Relaxed surfaces of IrZnGa2 (P42/mnm)

Miller indices refer to the conventional cell with roughly a = 6.4 Å, c = 6.6 Å. A slab's termination, or an adsorbate's site, needn't be the most stable one. Unless it was free, the lattice is the bulk crystal's, which may come from another functional.

A (111) slab (24 Ga, 12 Ir and 12 Zn atoms), relaxed in r2SCAN:
48
Lattice="9.2313 0 0 4.5366 8.0396 0 0 0 25.6567" pbc="T T F"
Zn 9.096 2.722 7.191
Ga 2.055 1.701 7.478
Ga 7.01 0.584 8.234
Ga 4.004 5.906 8.382
Ir 10.856 6.338 8.443
Ga 8.632 5.131 8.52
Zn 8.914 7.879 8.716
Zn 11.298 3.981 8.967
Ir 7.556 2.765 9.1
Ga 5.034 2.914 9.164
Ir 6.169 5.169 9.175
Ir 2.969 1.694 9.699
Ga 6.448 7.426 9.931
Ga 9.607 1.891 10.071
Ga 11.008 6.409 10.79
Zn 6.784 1.275 10.946
Zn 4.508 5.205 10.985
Ga 7.229 4.124 11.182
Ga 4.02 0.584 11.733
Ga 2.544 3.121 11.763
Ir 1.464 0.808 12.078
Ga 13.155 7.625 12.438
Ir 12.108 5.311 12.828
Zn 6.761 6.574 12.765
Ir 10.618 7.861 12.828
Zn 9.099 2.548 12.892
Ga 9.578 5.536 13.218
Ir 7.492 4.328 13.579
Ga 6.431 1.992 13.923
Ga 4.947 4.524 13.894
Ga 1.771 0.937 14.475
Zn 2.167 3.838 14.671
Zn 9.007 7.964 14.711
Ga 11.692 6.808 14.867
Ga 7.083 5.808 15.585
Ga 8.51 3.24 15.726
Ir 5.981 3.453 15.958
Ga 3.904 2.254 16.493
Ir 1.382 2.373 16.482
Ir 7.33 8.024 16.556
Zn 4.433 5.363 16.69
Zn 6.903 1.315 16.941
Ga 0.204 0.21 17.137
Ir 11.829 6.905 17.213
Ga 11.035 4.621 17.275
Ga 9.498 7.428 17.423
Ga 6.424 4.252 18.178
Zn 6.611 6.662 18.465

A (111) slab (24 Ga, 12 Ir and 12 Zn atoms), relaxed in r2SCAN with the first 19 atoms held:
48
Lattice="9.2313 0 0 4.5366 8.0396 0 0 0 25.469" pbc="T T F"
Ga 11.045 6.449 10.751
Zn 6.805 1.278 10.939
Zn 4.458 5.298 10.939
Ga 7.102 4.147 11.127
Ga 3.984 0.607 11.81
Ga 2.486 3.172 11.81
Ir 1.453 0.849 12.124
Ga 13.137 7.671 12.494
Zn 9.073 2.603 12.828
Ir 12.077 5.362 12.828
Zn 6.726 6.623 12.828
Ir 10.606 7.883 12.828
Ga 9.547 5.575 13.163
Ir 7.462 4.357 13.533
Ga 6.429 2.034 13.846
Ga 4.931 4.599 13.846
Ga 1.813 1.059 14.53
Zn 11.342 3.928 14.718
Zn 8.994 7.947 14.718
Zn 9.294 2.569 7.316
Zn 6.805 6.831 7.316
Ga 2.158 1.26 7.444
Ga 7.005 0.557 8.261
Ga 3.927 5.827 8.261
Ga 8.623 5.035 8.431
Ir 10.802 6.308 8.408
Zn 11.281 3.868 8.729
Zn 8.913 7.923 8.729
Ir 7.542 2.763 9.084
Ir 6.113 5.21 9.084
Ga 5.007 2.924 9.198
Ir 2.95 1.723 9.776
Ga 9.627 1.95 10.074
Ga 6.429 7.426 10.074
Ga 11.688 6.825 14.867
Ga 8.542 3.27 15.681
Ga 7.046 5.832 15.681
Ir 6.002 3.505 15.932
Ir 2.796 0.047 16.533
Ir 1.415 2.412 16.533
Ga 3.949 2.306 16.593
Zn 6.884 1.285 16.754
Zn 4.502 5.364 16.754
Ga 0.252 0.147 17.08
Ir 11.843 6.916 17.211
Ga 11.057 4.626 17.383
Ga 9.463 7.357 17.383
Ga 6.67 3.895 18.292

A (212) slab (40 Ga, 20 Ir and 20 Zn atoms), relaxed in r2SCAN with the first 24 atoms held:
80
Lattice="9.2313 0 0 4.5366 13.9516 0 0 0 25.2079" pbc="T T F"
Ga 2.05 0.756 10.689
Ir 7.699 4.236 10.768
Ga 4.142 7.673 10.858
Zn 4.695 1.58 11.515
Zn 6.963 8.556 11.515
Ga 9.784 9.438 12.172
Ga 7.339 2.403 12.341
Ir 6.227 12.875 12.263
Ga 6.666 5.845 12.473
Ir 3.083 9.29 12.539
Zn 9.31 4.686 12.604
Ga 5.168 10.562 12.566
Zn 11.579 11.662 12.604
Ga 8.758 12.761 12.642
Ir 6.306 0.082 12.669
Ga 2.723 3.527 12.735
Ga 11.282 6.969 12.867
Ir 7.699 10.449 12.945
Ga 13.374 13.885 13.036
Zn 2.426 0.816 13.693
Zn 4.695 7.792 13.693
Ga 5.247 1.699 14.349
Ir 1.69 5.136 14.44
Ga 7.339 8.616 14.519
Zn 9.069 3.338 7.504
Ga 8.809 0.355 7.925
Ga 2.889 3.792 7.935
Zn 6.952 13.292 7.948
Ga 5.083 11.109 8.017
Ga 9.602 11.982 7.981
Ir 6.247 0.257 8.149
Zn 4.656 5.653 8.094
Ga 7.3 4.968 8.262
Ir 7.476 10.824 8.265
Ir 1.559 1.668 8.394
Ga 2.656 7.151 8.403
Ga 4.139 1.42 8.516
Ga 6.685 8.588 8.669
Ir 12.212 12.085 8.65
Zn 6.755 2.466 9.092
Zn 9.37 9.38 9.095
Ir 6.197 6.648 9.989
Ga 9.786 3.2 10.09
Ga 11.93 10.12 10.055
Ga 8.734 6.544 10.309
Ir 3.09 3.064 10.422
Zn 4.629 12.426 10.43
Ga 11.18 13.568 10.374
Ga 5.181 4.314 10.463
Zn 2.208 5.382 10.546
Ir 10.817 7.836 10.461
Ga 7.313 11.309 10.568
Ga 4.205 5.109 14.633
Ga 6.615 12.034 14.643
Ir 7.805 1.549 14.697
Zn 7.125 3.941 14.848
Ir 6.292 6.291 14.802
Ga 9.868 2.857 14.896
Ga 11.945 9.791 14.856
Zn 9.218 10.832 14.87
Ga 11.251 13.165 15.03
Ir 3.204 2.708 15.144
Ga 8.882 6.168 15.279
Zn 9.23 0.051 16.111
Zn 2.277 6.904 16.31
Ga 2.682 0.787 16.498
Ga 5.155 7.841 16.634
Ir 10.901 11.341 16.621
Ir 7.762 7.832 16.764
Zn 5.116 3.635 16.855
Ga 2.627 4.466 16.864
Ir 6.377 12.523 16.946
Ga 6.868 1.845 16.997
Ir 3.134 9.087 17.055
Ga 4.187 11.418 17.154
Ga 6.752 5.617 17.322
Ga 9.783 9.093 17.25
Zn 6.78 10.048 17.33
Ga 8.724 12.107 17.316
Zn 11.245 13.482 17.825

A (101) slab (24 Ga, 12 Ir and 12 Zn atoms), relaxed in r2SCAN with the first 16 atoms held:
48
Lattice="6.5831 0 0 0 9.2313 0 0 0 27.088" pbc="T T F"
Ga 2.241 2.486 11.775
Ga 1.05 7.102 11.775
Zn 0 4.458 12.282
Zn 3.292 9.073 12.282
Ga 5.533 1.813 12.789
Ga 4.342 6.429 12.789
Ir 1.032 2.846 13.866
Ir 2.26 7.462 13.866
Ga 1.05 0.315 14.262
Ga 2.241 4.931 14.262
Zn 3.292 2.11 14.59
Zn 0 6.726 14.59
Ga 5.533 3.905 14.917
Ga 4.342 8.521 14.917
Ir 5.551 1.374 15.313
Ir 4.324 5.99 15.313
Ga 1.018 1.795 7.456
Ga 2.274 6.41 7.456
Zn 3.826 4.417 7.651
Zn 6.049 9.033 7.651
Ga 4.53 1.925 8.174
Ga 5.345 6.54 8.174
Ir 2.281 2.946 9.224
Ir 1.011 7.561 9.224
Ga 2.359 0.358 9.518
Ga 0.933 4.974 9.518
Zn 0 2.302 10.043
Zn 3.292 6.918 10.043
Ga 4.311 4.02 10.356
Ga 5.564 8.636 10.356
Ir 4.315 1.481 10.731
Ir 5.559 6.097 10.731
Ga 0.998 2.464 16.45
Ga 2.294 7.08 16.45
Zn 3.232 4.449 16.96
Zn 0.059 9.064 16.96
Ga 4.322 1.762 17.355
Ga 5.553 6.378 17.355
Ir 2.274 2.75 18.495
Ir 1.018 7.365 18.495
Ga 2.164 0.239 18.985
Ga 1.127 4.854 18.985
Zn 0.073 2.161 19.514
Zn 3.219 6.777 19.514
Ir 4.363 1.313 19.68
Ir 5.512 5.928 19.68
Ga 4.117 3.942 19.76
Ga 5.758 8.557 19.76
